Relaxed structures: La2S2Po

The amount of Bi in La2S2Po was varied, by putting it in place of one Po atom in cells of 30 and 20 atoms. In each cell the atoms and the lattice relaxed.

La2S2Po (P-3m1), relaxed in SOGGA (VASP):
{"group": "P-3m1", "cell": {"a": 4.684, "c": 7.772}, "sites": [["La", "2d", "1/3", "2/3", 0.2713], ["Po", "1a", 0, 0, 0], ["S", "2d", "1/3", "2/3", 0.6361]]}

La2S2Po (P-3m1), relaxed in HSE06 (VASP):
{"group": "P-3m1", "cell": {"a": 4.749, "c": 7.941}, "sites": [["La", "2d", "1/3", "2/3", 0.2726], ["Po", "1a", 0, 0, 0], ["S", "2d", "1/3", "2/3", 0.6352]]}

Bi substituting for Po in La2S2Po (P-3m1), 16.7% Bi, spin-polarized, relaxed in r2SCAN (VASP):
{"group": "P-31m", "cell": {"a": 8.233, "c": 16.037}, "sites": [["Bi", "1a", 0, 0, 0], ["La", "6k", 0, 0.3316, 0.1378], ["La", "6k", 0, 0.3337, 0.6357], ["Po", "1b", 0, 0, 0.5], ["Po", "2c", "1/3", "2/3", 0], ["Po", "2d", "1/3", "2/3", 0.5], ["S", "6k", 0, 0.3325, 0.3183], ["S", "6k", 0, 0.3347, 0.8165]]}

Bi substituting for Po in La2S2Po (P-3m1), 16.7% Bi, spin-polarized, relaxed in PBEsol (VASP):
{"group": "P-31m", "cell": {"a": 8.132, "c": 15.693}, "sites": [["Bi", "1a", 0, 0, 0], ["La", "6k", 0, 0.3311, 0.1367], ["La", "6k", 0, 0.3337, 0.6355], ["Po", "1b", 0, 0, 0.5], ["Po", "2c", "1/3", "2/3", 0], ["Po", "2d", "1/3", "2/3", 0.5], ["S", "6k", 0, 0.3324, 0.3186], ["S", "6k", 0, 0.3351, 0.8174]]}

Bi substituting for Po in La2S2Po (P-3m1), 16.7% Bi, spin-polarized, relaxed in SOGGA (VASP):
{"group": "P-31m", "cell": {"a": 8.104, "c": 15.59}, "sites": [["Bi", "1a", 0, 0, 0], ["La", "6k", 0, 0.3314, 0.1363], ["La", "6k", 0, 0.3338, 0.6354], ["Po", "1b", 0, 0, 0.5], ["Po", "2c", "1/3", "2/3", 0], ["Po", "2d", "1/3", "2/3", 0.5], ["S", "6k", 0, 0.3323, 0.3185], ["S", "6k", 0, 0.3347, 0.8177]]}
